Relaxed structures from a DFT study of Si substituting for Al at the (101)[010] symmetric tilt grain boundary in θ-CuAl2

They can include metastable forms and reference structures, such as a clean host or a free molecule. Learned potentials proposed many of the starting structures, and made any amorphous part.

A periodic cell (Al111Cu56Si), relaxed in r2SCAN with the first 28 atoms held:
168
Lattice="9.0021 -3.8423 0 6.0014 7.6847 0 0 0 26.5595" pbc="T T T"
Cu 6.043 -1.487 0
Al 4.078 0.1 0
Al 10.079 0.101 0
Al 1.006 0.968 0
Al 7.007 0.969 0
Cu 3.042 2.355 0
Cu 9.043 2.356 0
Al 7.079 3.943 0
Al 13.08 3.943 0
Al 4.006 4.811 0
Al 10.007 4.811 0
Cu 6.042 6.198 0
Al 8.067 -1.391 1.569
Al 5.066 2.451 1.569
Al 11.068 2.452 1.569
Al 8.067 6.294 1.569
Cu 8.968 -3.787 1.955
Cu 5.968 0.055 1.955
Cu 11.969 0.055 1.955
Cu 8.968 3.897 1.955
Cu 8.968 -3.787 24.604
Cu 5.968 0.055 24.604
Cu 11.969 0.055 24.604
Cu 8.968 3.897 24.604
Al 8.067 -1.391 24.991
Al 5.066 2.451 24.991
Al 11.068 2.452 24.991
Al 8.067 6.294 24.991
Al 2.1 1.588 2.369
Al 8.103 1.587 2.372
Al 5.101 5.429 2.371
Al 11.102 5.43 2.369
Al 3.968 0.08 3.513
Al 9.97 0.078 3.514
Al 6.969 3.921 3.515
Al 12.969 3.921 3.512
Cu 9.003 -2.257 3.818
Cu 6.003 1.587 3.818
Cu 12.004 1.585 3.819
Cu 9.004 5.429 3.818
Al 6.96 -0.761 4.179
Al 3.96 3.083 4.178
Al 9.96 3.081 4.178
Al 6.96 6.924 4.178
Al 2.051 1.587 5.375
Al 8.05 1.586 5.375
Al 5.05 5.427 5.378
Al 11.051 5.426 5.378
Cu 3.002 -0.761 5.709
Cu 9.006 -0.765 5.71
Cu 6.003 3.081 5.712
Cu 12.006 3.076 5.709
Al 8.057 -3.111 6.049
Al 5.052 0.74 6.048
Al 11.059 0.732 6.049
Al 8.054 4.579 6.049
Al 6.962 -0.76 7.239
Al 9.963 3.085 7.247
Al 3.962 3.085 7.258
Al 6.962 6.923 7.254
Cu 3.008 0.744 7.589
Cu 9.017 0.743 7.585
Cu 6.01 4.584 7.593
Cu 12.015 4.575 7.589
Al 3.966 -1.606 7.92
Al 9.969 -1.604 7.922
Al 6.974 2.243 7.917
Al 12.957 2.222 7.934
Al 8.063 -3.106 9.111
Al 5.067 0.74 9.087
Al 8.057 4.59 9.111
Al 11.046 0.728 9.15
Cu 6.019 -1.61 9.473
Cu 3.009 2.244 9.485
Cu 9.015 2.243 9.475
Cu 6 6.072 9.488
Al 2.043 -0.082 9.788
Al 8.053 -0.092 9.774
Al 5.027 3.741 9.806
Al 11.053 3.739 9.786
Al 3.918 -1.592 10.913
Al 6.922 2.245 10.913
Al 12.905 2.218 10.947
Al 9.912 -1.567 10.958
Cu 6.067 -0.071 11.323
Cu 9.051 3.787 11.33
Cu 6.061 7.625 11.333
Cu 3.004 3.722 11.428
Al 6.994 -2.442 11.717
Al 4.026 1.374 11.658
Al 9.95 1.409 11.741
Al 6.961 5.227 11.712
Cu 9.032 -2.33 13.286
Al 5.064 -1.007 13.284
Al 1.909 -0.182 13.306
Al 7.938 -0.093 13.296
Cu 5.98 1.471 13.286
Cu 11.99 1.491 13.285
Si 2.237 2.465 13.285
Al 8.002 2.884 13.284
Al 14.026 2.878 13.284
Al 4.991 3.747 13.298
Al 10.961 3.743 13.299
Cu 9.007 5.325 13.286
Al 9.946 1.4 14.832
Al 6.989 -2.448 14.853
Al 4.015 1.364 14.908
Al 6.954 5.217 14.859
Cu 3.002 3.724 15.145
Cu 6.062 -0.069 15.249
Cu 9.049 3.787 15.242
Cu 6.055 7.627 15.242
Al 9.909 -1.561 15.608
Al 12.905 2.223 15.621
Al 3.916 -1.589 15.652
Al 6.922 2.249 15.653
Al 2.042 -0.079 16.775
Al 8.052 -0.09 16.79
Al 5.028 3.743 16.758
Al 11.054 3.739 16.777
Cu 6.017 -1.607 17.095
Cu 3.009 2.246 17.085
Cu 9.015 2.245 17.094
Cu 6 6.074 17.082
Al 11.044 0.731 17.422
Al 8.058 -3.104 17.458
Al 5.063 0.743 17.482
Al 8.055 4.591 17.458
Al 3.968 -1.603 18.647
Al 9.97 -1.602 18.644
Al 6.976 2.247 18.65
Al 12.96 2.227 18.635
Cu 3.006 0.744 18.976
Cu 9.015 0.743 18.98
Cu 6.007 4.585 18.973
Cu 12.013 4.576 18.974
Al 6.964 -0.76 19.326
Al 3.963 3.086 19.31
Al 9.966 3.085 19.32
Al 6.964 6.924 19.313
Al 8.052 -3.108 20.514
Al 5.049 0.739 20.516
Al 11.055 0.735 20.515
Al 8.05 4.582 20.514
Cu 3.002 -0.76 20.856
Cu 9.006 -0.763 20.855
Cu 6.003 3.083 20.854
Cu 12.006 3.079 20.856
Al 2.046 1.586 21.187
Al 8.046 1.584 21.188
Al 5.045 5.426 21.184
Al 11.047 5.425 21.185
Al 6.96 -0.762 22.381
Al 3.96 3.083 22.383
Al 9.962 3.082 22.381
Al 6.961 6.924 22.383
Cu 9.001 -2.257 22.743
Cu 6 1.587 22.744
Cu 12.002 1.586 22.744
Cu 9.002 5.428 22.743
Al 3.966 0.079 23.053
Al 9.969 0.076 23.051
Al 6.966 3.922 23.052
Al 12.967 3.922 23.054
Al 2.1 1.585 24.193
Al 8.102 1.584 24.191
Al 5.1 5.427 24.192
Al 11.1 5.428 24.194

A periodic cell (Al111Cu56Si), relaxed in r2SCAN with the first 28 atoms held:
168
Lattice="9.0021 -3.8423 0 6.0014 7.6847 0 0 0 26.5595" pbc="T T T"
Cu 6.043 -1.487 0
Al 4.078 0.1 0
Al 10.079 0.101 0
Al 1.006 0.968 0
Al 7.007 0.969 0
Cu 3.042 2.355 0
Cu 9.043 2.356 0
Al 7.079 3.943 0
Al 13.08 3.943 0
Al 4.006 4.811 0
Al 10.007 4.811 0
Cu 6.042 6.198 0
Al 8.067 -1.391 1.569
Al 5.066 2.451 1.569
Al 11.068 2.452 1.569
Al 8.067 6.294 1.569
Cu 8.968 -3.787 1.955
Cu 5.968 0.055 1.955
Cu 11.969 0.055 1.955
Cu 8.968 3.897 1.955
Cu 8.968 -3.787 24.604
Cu 5.968 0.055 24.604
Cu 11.969 0.055 24.604
Cu 8.968 3.897 24.604
Al 8.067 -1.391 24.991
Al 5.066 2.451 24.991
Al 11.068 2.452 24.991
Al 8.067 6.294 24.991
Al 2.098 1.588 2.369
Al 8.102 1.584 2.368
Al 5.099 5.43 2.368
Al 11.104 5.428 2.368
Al 3.965 0.078 3.507
Al 9.966 0.079 3.516
Al 6.966 3.921 3.507
Al 12.968 3.918 3.512
Cu 9.001 -2.257 3.82
Cu 6.003 1.583 3.816
Cu 12.001 1.587 3.816
Cu 9.004 5.424 3.816
Al 6.96 -0.761 4.177
Al 3.957 3.082 4.175
Al 9.954 3.074 4.184
Al 6.961 6.923 4.176
Al 2.052 1.581 5.365
Al 8.045 1.576 5.388
Al 5.047 5.431 5.368
Al 11.055 5.427 5.371
Cu 3.01 -0.772 5.704
Cu 9 -0.764 5.715
Cu 6 3.08 5.697
Cu 11.996 3.079 5.71
Al 5.064 0.729 6.049
Al 8.055 4.571 6.044
Al 8.052 -3.108 6.05
Al 11.047 0.733 6.051
Al 3.962 3.079 7.238
Al 6.966 6.921 7.235
Al 6.977 -0.754 7.277
Al 9.957 3.074 7.254
Cu 3.014 0.737 7.573
Cu 9 0.717 7.622
Cu 6.011 4.584 7.575
Cu 12.01 4.588 7.588
Al 3.979 -1.602 7.923
Al 9.977 -1.634 7.892
Al 6.949 2.247 7.907
Al 12.982 2.24 7.904
Al 8.064 -3.138 9.083
Al 5.028 0.756 9.108
Al 11.092 0.76 9.089
Al 8.067 4.574 9.1
Cu 6.058 -1.589 9.477
Cu 2.982 2.248 9.469
Cu 9.009 2.207 9.489
Cu 6.029 6.063 9.473
Al 2.039 -0.076 9.775
Si 8.05 -0.079 9.782
Al 5.048 3.733 9.775
Al 11.055 3.747 9.776
Al 3.927 -1.589 10.9
Al 9.825 -1.529 10.857
Al 6.928 2.219 10.899
Al 12.931 2.238 10.913
Cu 6.106 -0.075 11.32
Cu 3.034 3.782 11.318
Cu 9.054 3.783 11.32
Cu 6.045 7.64 11.312
Al 6.903 -2.521 11.741
Al 3.96 1.39 11.704
Al 9.995 1.431 11.742
Al 6.955 5.231 11.712
Cu 8.965 -2.36 13.261
Al 5.009 -0.957 13.27
Al 10.986 -0.968 13.254
Al 1.94 -0.101 13.279
Cu 5.983 1.474 13.268
Cu 11.995 1.481 13.291
Al 8.003 2.879 13.273
Al 14.031 2.862 13.278
Al 4.943 3.729 13.275
Al 10.937 3.734 13.324
Cu 8.982 5.329 13.273
Al 7.952 -0.101 13.385
Al 3.95 1.382 14.839
Al 6.957 5.231 14.847
Al 6.95 -2.466 14.856
Al 9.956 1.388 14.852
Cu 6.044 -0.062 15.241
Cu 3.047 3.77 15.226
Cu 9.047 3.786 15.236
Cu 6.05 7.627 15.236
Al 3.92 -1.59 15.639
Al 9.92 -1.594 15.635
Al 6.92 2.249 15.64
Al 12.92 2.247 15.641
Al 2.049 -0.088 16.78
Al 8.053 -0.089 16.778
Al 5.051 3.75 16.779
Al 11.051 3.754 16.781
Cu 6.016 -1.597 17.094
Cu 3.014 2.245 17.089
Cu 9.017 2.247 17.092
Cu 6.015 6.086 17.091
Al 8.057 -3.092 17.455
Al 11.056 0.747 17.451
Al 5.055 0.75 17.455
Al 8.058 4.595 17.457
Al 3.971 -1.595 18.648
Al 9.972 -1.596 18.647
Al 6.971 2.245 18.648
Al 12.972 2.245 18.646
Cu 3.011 0.749 18.977
Cu 9.013 0.748 18.978
Cu 6.011 4.59 18.979
Cu 12.014 4.59 18.979
Al 6.967 -0.751 19.321
Al 3.966 3.09 19.319
Al 9.966 3.091 19.321
Al 6.966 6.934 19.32
Al 8.053 -3.1 20.517
Al 5.05 0.743 20.515
Al 11.053 0.742 20.515
Al 8.051 4.586 20.517
Cu 3.005 -0.756 20.857
Cu 9.006 -0.757 20.857
Cu 6.005 3.086 20.858
Cu 12.007 3.085 20.857
Al 2.046 1.589 21.189
Al 8.048 1.588 21.188
Al 5.047 5.432 21.189
Al 11.049 5.432 21.189
Al 6.962 -0.756 22.383
Al 3.961 3.086 22.382
Al 9.963 3.086 22.382
Al 6.962 6.928 22.383
Cu 9.002 -2.253 22.746
Cu 6.002 1.59 22.746
Cu 12.003 1.59 22.746
Cu 9.002 5.432 22.746
Al 3.967 0.082 23.054
Al 9.968 0.082 23.054
Al 6.967 3.924 23.055
Al 12.969 3.924 23.053
Al 2.1 1.586 24.193
Al 8.101 1.586 24.193
Al 5.1 5.428 24.194
Al 11.102 5.429 24.193

A periodic cell (Al111Cu56Si), relaxed in r2SCAN with the first 28 atoms held:
168
Lattice="9.0021 -3.8423 0 6.0014 7.6847 0 0 0 26.5595" pbc="T T T"
Cu 6.043 -1.487 0
Al 4.078 0.1 0
Al 10.079 0.101 0
Al 1.006 0.968 0
Al 7.007 0.969 0
Cu 3.042 2.355 0
Cu 9.043 2.356 0
Al 7.079 3.943 0
Al 13.08 3.943 0
Al 4.006 4.811 0
Al 10.007 4.811 0
Cu 6.042 6.198 0
Al 8.067 -1.391 1.569
Al 5.066 2.451 1.569
Al 11.068 2.452 1.569
Al 8.067 6.294 1.569
Cu 8.968 -3.787 1.955
Cu 5.968 0.055 1.955
Cu 11.969 0.055 1.955
Cu 8.968 3.897 1.955
Cu 8.968 -3.787 24.604
Cu 5.968 0.055 24.604
Cu 11.969 0.055 24.604
Cu 8.968 3.897 24.604
Al 8.067 -1.391 24.991
Al 5.066 2.451 24.991
Al 11.068 2.452 24.991
Al 8.067 6.294 24.991
Al 2.101 1.585 2.368
Al 8.1 1.587 2.368
Al 5.104 5.427 2.369
Al 11.102 5.43 2.369
Al 3.968 0.078 3.514
Al 9.966 0.078 3.508
Al 6.969 3.918 3.513
Al 12.969 3.918 3.509
Cu 9.002 -2.257 3.815
Cu 6.002 1.584 3.819
Cu 12.004 1.583 3.814
Cu 9.002 5.426 3.818
Al 6.959 -0.76 4.18
Al 3.961 3.079 4.177
Al 9.958 3.079 4.176
Al 6.959 6.923 4.177
Al 2.052 1.581 5.367
Al 8.05 1.581 5.384
Al 5.051 5.423 5.374
Al 11.052 5.428 5.372
Cu 3.002 -0.769 5.709
Cu 9.004 -0.764 5.703
Cu 6.004 3.073 5.71
Cu 12.002 3.075 5.701
Al 8.05 -3.111 6.041
Al 11.053 0.732 6.045
Al 5.059 0.729 6.053
Al 8.054 4.57 6.051
Al 3.96 3.078 7.247
Al 9.961 3.074 7.247
Al 6.966 6.921 7.247
Al 6.976 -0.762 7.266
Cu 3.015 0.74 7.584
Cu 9.013 0.726 7.603
Cu 6.012 4.575 7.59
Cu 12.004 4.583 7.577
Al 3.973 -1.609 7.921
Al 9.968 -1.62 7.892
Al 6.961 2.223 7.928
Al 12.982 2.241 7.903
Al 8.045 -3.12 9.082
Al 5.044 0.736 9.13
Al 11.079 0.768 9.087
Al 8.063 4.575 9.105
Cu 6.035 -1.604 9.482
Cu 2.981 2.241 9.486
Cu 9.018 2.215 9.492
Cu 6.022 6.078 9.48
Al 8.138 -0.169 9.84
Al 2.049 -0.082 9.777
Al 5.054 3.734 9.788
Al 11.039 3.756 9.775
Al 3.918 -1.583 10.921
Si 9.935 -1.64 10.855
Al 6.935 2.213 10.924
Al 12.92 2.249 10.898
Cu 6.086 -0.082 11.345
Cu 0.063 -0.016 11.316
Cu 3.04 3.783 11.315
Cu 9.039 3.798 11.332
Al 6.885 -2.499 11.737
Al 3.975 1.385 11.73
Al 9.963 1.446 11.735
Al 6.956 5.252 11.717
Al 10.936 -0.95 13.222
Cu 8.949 -2.362 13.265
Al 4.984 -0.947 13.293
Al 7.926 -0.094 13.339
Cu 5.971 1.487 13.296
Cu 11.978 1.485 13.268
Al 7.98 2.907 13.292
Al 14.016 2.878 13.267
Al 4.931 3.738 13.282
Al 10.923 3.739 13.324
Cu 8.968 5.329 13.295
Al 1.943 -0.106 13.365
Al 3.941 1.394 14.846
Al 9.94 1.393 14.844
Al 6.936 -2.463 14.857
Al 6.939 5.223 14.861
Cu 6.047 -0.062 15.25
Cu 3.029 3.775 15.209
Cu 6.034 7.624 15.239
Cu 9.044 3.788 15.251
Al 9.922 -1.594 15.621
Al 12.913 2.248 15.632
Al 3.914 -1.589 15.66
Al 6.916 2.248 15.661
Al 2.041 -0.083 16.778
Al 8.057 -0.096 16.78
Al 5.038 3.758 16.777
Al 11.051 3.753 16.787
Cu 6.013 -1.596 17.103
Cu 9.014 2.247 17.098
Cu 3.01 2.251 17.084
Cu 6.008 6.087 17.096
Al 11.053 0.75 17.445
Al 8.052 -3.09 17.458
Al 5.05 0.752 17.459
Al 8.053 4.596 17.466
Al 9.969 -1.595 18.645
Al 12.965 2.244 18.649
Al 3.968 -1.594 18.652
Al 6.968 2.247 18.653
Cu 9.011 0.748 18.979
Cu 3.005 0.753 18.977
Cu 6.006 4.592 18.982
Cu 12.011 4.589 18.984
Al 6.966 -0.752 19.325
Al 3.961 3.094 19.318
Al 9.964 3.091 19.325
Al 6.963 6.935 19.321
Al 8.05 -3.099 20.519
Al 5.046 0.746 20.515
Al 11.05 0.745 20.516
Al 8.047 4.588 20.518
Cu 3.002 -0.754 20.858
Cu 9.005 -0.756 20.858
Cu 6.001 3.087 20.859
Cu 12.004 3.086 20.861
Al 2.044 1.59 21.188
Al 8.045 1.589 21.19
Al 5.043 5.432 21.191
Al 11.046 5.433 21.192
Al 6.961 -0.756 22.382
Al 3.959 3.085 22.384
Al 9.96 3.087 22.384
Al 6.959 6.929 22.382
Cu 9.001 -2.252 22.746
Cu 6 1.59 22.746
Cu 12.001 1.589 22.747
Cu 8.999 5.433 22.746
Al 3.965 0.083 23.055
Al 9.967 0.082 23.055
Al 6.966 3.924 23.056
Al 12.967 3.924 23.057
Al 2.098 1.587 24.194
Al 8.099 1.587 24.194
Al 5.099 5.429 24.193
Al 11.1 5.43 24.194

A periodic cell (Al111Cu56Si), relaxed in r2SCAN with the first 28 atoms held:
168
Lattice="9.0021 -3.8423 0 6.0014 7.6847 0 0 0 26.5595" pbc="T T T"
Cu 6.043 -1.487 0
Al 4.078 0.1 0
Al 10.079 0.101 0
Al 1.006 0.968 0
Al 7.007 0.969 0
Cu 3.042 2.355 0
Cu 9.043 2.356 0
Al 7.079 3.943 0
Al 13.08 3.943 0
Al 4.006 4.811 0
Al 10.007 4.811 0
Cu 6.042 6.198 0
Al 8.067 -1.391 1.569
Al 5.066 2.451 1.569
Al 11.068 2.452 1.569
Al 8.067 6.294 1.569
Cu 8.968 -3.787 1.955
Cu 5.968 0.055 1.955
Cu 11.969 0.055 1.955
Cu 8.968 3.897 1.955
Cu 8.968 -3.787 24.604
Cu 5.968 0.055 24.604
Cu 11.969 0.055 24.604
Cu 8.968 3.897 24.604
Al 8.067 -1.391 24.991
Al 5.066 2.451 24.991
Al 11.068 2.452 24.991
Al 8.067 6.294 24.991
Al 2.1 1.588 2.367
Al 8.102 1.588 2.368
Al 5.101 5.43 2.368
Al 11.102 5.431 2.367
Al 3.967 0.079 3.507
Al 9.97 0.081 3.507
Al 6.967 3.923 3.508
Al 12.969 3.924 3.508
Cu 9.003 -2.255 3.813
Cu 6.002 1.59 3.813
Cu 12.004 1.589 3.815
Cu 9.002 5.429 3.814
Al 6.96 -0.758 4.176
Al 3.959 3.085 4.176
Al 9.96 3.084 4.176
Al 6.959 6.926 4.175
Al 2.049 1.586 5.367
Al 8.05 1.589 5.368
Al 5.048 5.432 5.371
Al 11.051 5.43 5.372
Cu 3.004 -0.764 5.702
Cu 9.006 -0.76 5.7
Cu 6.004 3.082 5.704
Cu 12.005 3.085 5.702
Al 8.054 -3.102 6.042
Al 5.053 0.739 6.037
Al 11.056 0.741 6.044
Al 8.053 4.581 6.045
Al 6.961 -0.755 7.233
Al 3.96 3.087 7.236
Al 9.964 3.088 7.242
Al 6.964 6.93 7.242
Cu 3.013 0.74 7.574
Cu 9.016 0.749 7.574
Cu 6.01 4.591 7.579
Cu 12.015 4.588 7.582
Al 3.965 -1.609 7.92
Al 9.973 -1.604 7.908
Al 6.968 2.24 7.913
Al 12.964 2.239 7.913
Al 8.057 -3.089 9.107
Al 5.065 0.736 9.103
Al 11.053 0.742 9.113
Al 8.047 4.586 9.114
Cu 6.013 -1.601 9.477
Cu 3.021 2.234 9.461
Cu 9.017 2.236 9.477
Cu 6.003 6.093 9.471
Al 8.055 -0.102 9.748
Al 2.043 -0.094 9.778
Al 11.041 3.745 9.775
Al 5.04 3.753 9.766
Al 3.909 -1.609 10.907
Al 9.928 -1.605 10.897
Al 6.908 2.246 10.885
Al 12.901 2.227 10.909
Cu 3.036 3.766 11.329
Cu 9.036 3.761 11.343
Cu 6.025 7.635 11.341
Cu 6.09 -0.074 11.352
Al 6.899 -2.478 11.718
Al 9.834 1.294 11.746
Al 3.965 1.366 11.685
Al 6.916 5.26 11.71
Cu 8.931 -2.298 13.285
Al 11.095 -1.09 13.283
Al 4.94 -0.943 13.283
Al 1.884 -0.1 13.3
Si 7.859 -0.136 13.298
Cu 11.898 1.448 13.284
Cu 5.976 1.46 13.285
Al 13.901 2.933 13.283
Al 7.838 3.024 13.283
Al 4.915 3.737 13.297
Al 10.879 3.707 13.295
Cu 8.944 5.338 13.284
Al 9.831 1.286 14.821
Al 6.894 -2.484 14.85
Al 3.957 1.356 14.885
Al 6.913 5.253 14.861
Cu 6.088 -0.073 15.218
Cu 3.03 3.766 15.242
Cu 9.031 3.762 15.229
Cu 6.02 7.635 15.231
Al 3.91 -1.607 15.655
Al 9.929 -1.605 15.667
Al 6.905 2.25 15.679
Al 12.901 2.228 15.654
Al 2.045 -0.096 16.783
Al 8.055 -0.103 16.816
Al 11.041 3.745 16.786
Al 5.038 3.753 16.796
Cu 6.013 -1.601 17.09
Cu 3.021 2.233 17.106
Cu 9.016 2.235 17.089
Cu 6.003 6.093 17.098
Al 8.052 -3.09 17.461
Al 5.063 0.737 17.464
Al 11.051 0.742 17.455
Al 8.044 4.587 17.454
Al 3.967 -1.606 18.646
Al 9.974 -1.604 18.659
Al 6.97 2.242 18.654
Al 12.966 2.239 18.654
Cu 3.011 0.738 18.989
Cu 9.014 0.746 18.989
Cu 6.008 4.589 18.985
Cu 12.013 4.586 18.981
Al 6.962 -0.757 19.333
Al 3.963 3.085 19.33
Al 9.966 3.086 19.323
Al 6.967 6.928 19.324
Al 8.051 -3.103 20.521
Al 5.05 0.737 20.525
Al 11.053 0.741 20.518
Al 8.05 4.58 20.517
Cu 3.004 -0.765 20.862
Cu 9.007 -0.76 20.865
Cu 6.004 3.081 20.861
Cu 12.005 3.084 20.862
Al 2.046 1.582 21.195
Al 8.047 1.586 21.194
Al 5.045 5.428 21.192
Al 11.048 5.429 21.19
Al 6.961 -0.76 22.385
Al 3.961 3.083 22.386
Al 9.962 3.083 22.385
Al 6.961 6.925 22.385
Cu 9.003 -2.256 22.748
Cu 6.001 1.588 22.749
Cu 12.003 1.587 22.747
Cu 9.001 5.428 22.748
Al 3.968 0.077 23.056
Al 9.969 0.079 23.058
Al 6.965 3.922 23.057
Al 12.967 3.923 23.058
Al 2.102 1.584 24.194
Al 8.102 1.585 24.195
Al 5.1 5.428 24.195
Al 11.102 5.428 24.195

A periodic cell (Al111Cu56Si), relaxed in r2SCAN with the first 28 atoms held:
168
Lattice="9.0021 -3.8423 0 6.0014 7.6847 0 0 0 26.5595" pbc="T T T"
Cu 6.043 -1.487 0
Al 4.078 0.1 0
Al 10.079 0.101 0
Al 1.006 0.968 0
Al 7.007 0.969 0
Cu 3.042 2.355 0
Cu 9.043 2.356 0
Al 7.079 3.943 0
Al 13.08 3.943 0
Al 4.006 4.811 0
Al 10.007 4.811 0
Cu 6.042 6.198 0
Al 8.067 -1.391 1.569
Al 5.066 2.451 1.569
Al 11.068 2.452 1.569
Al 8.067 6.294 1.569
Cu 8.968 -3.787 1.955
Cu 5.968 0.055 1.955
Cu 11.969 0.055 1.955
Cu 8.968 3.897 1.955
Cu 8.968 -3.787 24.604
Cu 5.968 0.055 24.604
Cu 11.969 0.055 24.604
Cu 8.968 3.897 24.604
Al 8.067 -1.391 24.991
Al 5.066 2.451 24.991
Al 11.068 2.452 24.991
Al 8.067 6.294 24.991
Al 2.101 1.587 2.369
Al 8.103 1.587 2.367
Al 5.102 5.43 2.367
Al 11.103 5.429 2.368
Al 3.967 0.078 3.509
Al 9.969 0.079 3.511
Al 6.968 3.922 3.511
Al 12.97 3.92 3.508
Cu 9.004 -2.256 3.816
Cu 6.004 1.587 3.814
Cu 12.005 1.586 3.813
Cu 9.004 5.427 3.815
Al 6.963 -0.76 4.177
Al 3.959 3.082 4.177
Al 9.96 3.079 4.176
Al 6.96 6.923 4.174
Al 2.051 1.584 5.371
Al 8.054 1.584 5.375
Al 5.053 5.425 5.368
Al 11.052 5.427 5.365
Cu 3.002 -0.766 5.705
Cu 9.01 -0.764 5.708
Cu 6.005 3.077 5.703
Cu 12.006 3.074 5.701
Al 8.059 -3.111 6.041
Al 5.051 0.736 6.043
Al 11.059 0.734 6.045
Al 8.061 4.571 6.049
Al 6.965 -0.758 7.233
Al 3.961 3.083 7.241
Al 9.968 3.075 7.249
Al 6.965 6.921 7.243
Cu 3.009 0.742 7.582
Cu 9.016 0.739 7.591
Cu 6.016 4.575 7.581
Cu 12.017 4.585 7.567
Al 3.963 -1.611 7.912
Al 9.963 -1.61 7.921
Al 6.971 2.229 7.916
Al 12.971 2.232 7.912
Al 8.059 -3.112 9.1
Al 5.05 0.745 9.099
Al 11.052 0.75 9.12
Al 8.067 4.571 9.114
Cu 6.014 -1.605 9.453
Cu 3 2.244 9.472
Cu 9.02 2.218 9.499
Cu 6.029 6.067 9.467
Al 2.055 -0.105 9.779
Al 8.041 -0.104 9.78
Al 5.024 3.753 9.775
Al 11.063 3.754 9.755
Al 3.923 -1.614 10.918
Al 9.909 -1.622 10.92
Al 12.932 2.249 10.894
Al 6.879 2.255 10.908
Cu 6.042 -0.076 11.312
Cu 9.082 3.747 11.337
Cu 3.006 3.795 11.327
Cu 6.052 7.599 11.328
Al 6.95 -2.472 11.695
Al 3.964 1.381 11.696
Si 9.949 1.391 11.711
Al 6.946 5.204 11.721
Al 8.036 -0.067 13.045
Cu 8.98 -2.355 13.274
Al 11.075 -1.066 13.287
Al 5.033 -0.992 13.281
Al 1.935 -0.129 13.27
Cu 6.003 1.458 13.278
Cu 11.927 1.47 13.26
Al 8.02 2.852 13.281
Al 13.969 2.879 13.274
Al 4.928 3.726 13.27
Al 10.938 3.725 13.29
Cu 8.98 5.31 13.28
Al 6.965 -2.439 14.847
Al 6.934 5.209 14.837
Al 3.973 1.379 14.859
Al 9.939 1.36 14.902
Cu 6.045 -0.062 15.243
Cu 3.047 3.777 15.232
Cu 9.051 3.772 15.237
Cu 6.042 7.622 15.226
Al 3.909 -1.594 15.645
Al 12.907 2.247 15.645
Al 9.899 -1.581 15.653
Al 6.918 2.244 15.651
Al 2.041 -0.088 16.785
Al 8.043 -0.082 16.801
Al 5.046 3.75 16.785
Al 11.048 3.752 16.79
Cu 6.012 -1.597 17.092
Cu 3.008 2.244 17.094
Cu 9.011 2.252 17.112
Cu 6.013 6.084 17.085
Al 8.052 -3.1 17.458
Al 5.049 0.75 17.464
Al 11.055 0.747 17.468
Al 8.052 4.594 17.455
Al 12.971 2.246 18.65
Al 3.967 -1.595 18.653
Al 9.965 -1.599 18.651
Al 6.967 2.246 18.653
Cu 3.006 0.748 18.983
Cu 9.01 0.749 18.992
Cu 6.007 4.592 18.981
Cu 12.01 4.591 18.981
Al 6.964 -0.752 19.328
Al 3.963 3.09 19.322
Al 9.963 3.093 19.332
Al 6.963 6.932 19.322
Al 8.05 -3.101 20.518
Al 5.048 0.741 20.519
Al 11.052 0.742 20.52
Al 8.047 4.589 20.519
Cu 3.001 -0.756 20.863
Cu 9.005 -0.759 20.864
Cu 6.004 3.085 20.86
Cu 12.005 3.087 20.861
Al 2.046 1.589 21.192
Al 8.045 1.588 21.195
Al 5.043 5.431 21.189
Al 11.045 5.432 21.191
Al 6.96 -0.758 22.385
Al 3.959 3.085 22.382
Al 9.962 3.086 22.385
Al 6.96 6.927 22.385
Cu 9.001 -2.255 22.748
Cu 6 1.588 22.746
Cu 12.002 1.588 22.747
Cu 9.001 5.431 22.748
Al 3.965 0.081 23.058
Al 9.966 0.08 23.058
Al 6.966 3.923 23.055
Al 12.968 3.923 23.055
Al 2.098 1.587 24.195
Al 8.1 1.586 24.194
Al 5.1 5.428 24.193
Al 11.102 5.428 24.195
